Relaxed structures from a DFT study of an O vacancy near the interface of amorphous HfO2 on amorphous InGa3Zn2O8

They can include metastable forms and reference structures, such as a clean host or a free molecule. Learned potentials proposed many of the starting structures, and made any amorphous part.

A reaction's end (Ga30HHf40In10O159Zn20, charge +1), relaxed in HSE06:
260
Lattice="11 0 0 0 11 0 0 0 25.96" pbc="T T T"
Ga 0.875 4.825 0.207
O 0.672 1.339 0.357
Ga 1.851 9.331 0.549
O 4.55 5.738 0.714
O 4.349 10.984 0.652
O 0.593 8.013 0.79
O 10.305 5.821 0.949
O 3.503 8.458 0.895
Zn 4.803 1.891 0.989
In 9.746 2.445 1.074
O 7.732 9.963 1.311
Zn 7.316 0.849 1.722
O 1.877 5.505 1.663
O 7.227 5.86 1.706
Zn 7.122 7.966 1.777
In 9.811 9.819 1.821
O 1.061 10.359 1.906
Ga 1.435 1.307 2.105
Zn 5.772 4.573 2.1
Ga 4.559 9.78 2.091
O 3.189 2.037 2.166
O 6.251 2.614 2.158
Ga 0.556 6.763 2.258
O 9.075 7.787 2.321
O 9.383 0.864 2.438
O 0.622 3.05 2.355
In 3.514 6.779 2.435
O 8.906 3.711 2.535
Ga 8.933 5.591 2.542
Zn 2.681 3.856 2.683
O 5.282 8.086 2.842
O 5.815 0.056 3.012
O 1.762 7.851 3.132
O 4.29 4.929 3.356
O 3.373 10.186 3.434
O 10.633 5.79 3.539
Zn 4.087 1.025 3.693
Zn 7.589 2.86 3.653
Ga 1.546 9.669 3.683
Ga 0.232 4.076 3.876
O 1.214 0.78 4.026
O 10.342 9.65 3.951
O 8.226 6.04 4.305
In 10.131 0.808 4.46
O 1.965 4.307 4.542
In 9.088 7.96 4.462
Ga 6.789 10.673 4.504
Ga 5.525 7.865 4.691
O 7.148 8.905 4.679
O 3.585 6.949 4.843
O 8.069 1.007 4.907
O 10.3 2.972 5.006
Ga 3.533 5.091 5.134
O 6.691 3.545 5.172
O 3.752 1.966 5.281
O 1.698 9.359 5.536
Ga 7.304 5.185 5.618
O 5.975 6.438 5.723
O 5.961 0.296 6.028
In 1.951 1.253 5.976
Ga 2.873 8.109 6.061
Zn 5.122 2.912 6.216
O 4.675 8.758 6.33
O 9.782 7.917 6.403
O 10.856 0.316 6.475
Zn 0.093 9.311 6.619
Ga 7.54 1.226 6.75
Ga 10.469 3.43 6.775
O 4.124 4.556 6.806
Ga 4.816 10.438 7.134
O 10.678 5.194 7.155
O 1.054 2.614 7.285
O 8.057 5.174 7.326
O 3.108 0.06 7.37
Zn 5.737 7.281 7.392
O 9.103 2.347 7.519
Ga 9.26 6.58 7.541
O 2.206 7.457 7.631
O 6.399 2.356 7.686
O 8.339 10.809 7.734
Ga 9.99 0.681 8.084
Zn 1.106 5.905 8.106
O 7.445 7.691 8.235
O 0.596 9.74 8.53
Ga 4.261 4.672 8.73
O 5.785 10.5 8.717
Ga 7.521 9.47 8.792
In 7.763 3.558 8.887
O 4.662 6.751 8.903
Ga 2.287 10.409 8.886
Zn 1.839 2.629 8.96
O 3.827 2.873 9.114
O 10.337 6.951 9.104
Zn 5.461 1.654 9.221
O 2.528 5.46 9.431
Ga 2.983 7.469 9.368
O 6.042 4.645 9.492
O 3.548 9.283 9.642
O 10.179 0.987 9.858
Ga 10.945 8.684 9.895
O 2.011 0.815 9.97
O 9.083 9.336 9.967
O 9.307 4.162 10.13
In 6.401 6.614 10.139
O 7.473 1.929 10.394
Ga 9.753 5.881 10.518
O 1.523 7.688 10.529
O 6.576 8.9 10.504
Ga 5.018 10.034 10.601
O 1.333 3.272 10.712
O 4.915 0.952 10.947
Ga 8.759 0.644 10.992
O 8.28 6.752 11.104
Zn 0.616 0.337 11.29
In 3.17 2.124 11.273
Ga 2.017 5.007 11.252
Ga 8.234 8.575 11.422
O 3.634 4.135 11.649
O 0.151 5.418 11.597
O 0.185 9.473 11.612
In 10.416 3.318 11.755
Zn 6.376 2.072 12.018
O 5.423 6.614 11.977
Ga 1.112 8.026 12.43
O 4.769 9.661 12.408
O 10.564 1.436 12.539
Ga 4.926 4.98 12.572
O 2.319 0.895 12.758
O 2.182 6.31 12.794
O 6.095 3.651 13.037
Zn 5.828 8.166 13.139
H 5.756 10.963 13.132
O 7.826 8.698 13.188
Zn 8.241 10.691 13.176
O 10.586 7.35 13.33
Zn 3.228 10.22 13.329
O 6.427 0.628 13.416
O 1.166 3.615 13.418
O 9.58 4.35 13.54
Hf 0.305 5.466 13.796
O 2.092 8.567 13.974
Hf 1.021 1.778 14.099
O 4.391 5.229 14.373
Zn 9.079 7.605 14.486
Hf 3.244 6.918 14.668
O 5.062 7.853 14.879
Hf 5.801 3.934 15.134
O 0.363 10.894 15.104
O 8.367 10.919 15.141
O 4.923 2.023 15.24
O 10.314 2.33 15.209
O 2.923 10.574 15.161
O 7.538 2.695 15.273
O 1.711 5.736 15.331
Hf 6.645 0.939 15.576
Hf 9.081 4.044 15.568
O 7.251 5.238 15.649
O 10.138 5.829 15.555
O 5.419 10.374 15.717
O 2.224 2.099 15.786
O 8.038 8 16.023
Hf 1.484 9.489 16.105
Hf 9.851 0.666 16.151
Hf 3.85 0.736 16.403
Hf 6.139 8.655 16.513
O 2.797 7.832 16.562
O 10.982 8.027 16.634
O 0.035 3.957 17.017
Hf 0.637 6.116 17.009
O 5.463 3.968 17.153
O 5.885 1.108 17.547
Hf 1.807 3.064 17.462
O 5.463 7.021 17.527
O 8.507 4.202 17.587
O 10.364 10.269 17.562
O 2.427 10.493 17.61
Hf 9.172 8.458 17.726
Hf 6.885 5.48 17.785
O 7.56 9.736 17.82
O 9.351 1.67 17.865
O 2.222 4.98 17.989
O 3.449 1.981 18.106
O 5.066 9.459 18.221
Hf 3.709 7.939 18.464
O 0.86 1.729 18.593
O 8.248 6.831 18.599
Hf 5.323 2.792 18.85
Hf 9.995 3.549 18.815
O 10.742 5.714 18.849
O 1.671 7.55 18.989
Hf 10.076 0.364 19.275
Hf 6.405 10.822 19.27
Hf 2.671 0.444 19.465
O 6.182 4.633 19.515
O 10.139 8.378 19.546
O 3.841 6.373 19.711
O 6.944 1.994 19.785
Hf 1.752 5.639 19.927
O 4.644 0.852 20.006
O 3.171 9.415 20.071
O 0.804 10.707 20.144
O 8.371 10.71 20.122
O 0.782 3.849 20.182
O 8.859 4.472 20.192
Hf 9.455 6.459 20.392
O 9.852 2.046 20.455
O 4.237 3.388 20.479
Hf 0.957 8.72 20.564
O 6.162 9.73 21.015
O 2.344 1.629 21.15
Hf 7.58 3.259 21.248
Hf 4.738 5.27 21.241
O 0.405 6.739 21.252
O 8.065 7.658 21.289
Hf 0.534 2.34 21.523
O 2.634 5.53 21.75
Hf 8.144 9.587 21.838
Hf 4.36 9.015 21.882
O 10.31 9.462 21.936
O 6.633 4.878 22.031
O 5.301 7.16 22.013
Hf 4.215 1.995 22.051
O 2.308 8.367 22.15
O 9.142 5.675 22.395
O 6.22 2.124 22.487
O 4.171 10.938 22.513
O 8.668 2.849 22.919
O 4.241 3.962 22.932
Hf 7.271 6.65 22.926
O 0.458 3.509 23.099
Hf 1.645 6.702 23.099
O 0.445 0.943 23.215
O 7.298 8.656 23.521
O 8.722 10.738 23.5
Hf 10.708 10.142 23.753
Hf 9.626 4.41 23.883
O 0.335 8.174 23.948
O 3.183 1.7 24.031
O 4.327 8.915 23.997
Hf 7.118 2.189 24.39
O 3.143 6.358 24.396
O 0.334 5.772 24.522
O 5.836 5.958 24.468
O 6.094 0.288 24.639
Hf 1.275 2.196 24.647
Hf 3.944 10.847 24.562
O 8.563 6.444 24.68
Hf 4.163 4.484 24.822
O 1.951 10.256 24.943
O 8.048 3.881 25.096
Hf 7.535 9.967 25.156
Hf 4.687 7.452 25.349
O 5.439 2.99 25.396
Hf 10.221 7.343 25.399
O 10.682 3.483 25.506
O 2.341 3.823 25.462
O 9.646 9.393 25.516
Zn 7.237 5.463 25.81
O 8.213 1.254 25.867
O 6.336 8.383 25.956
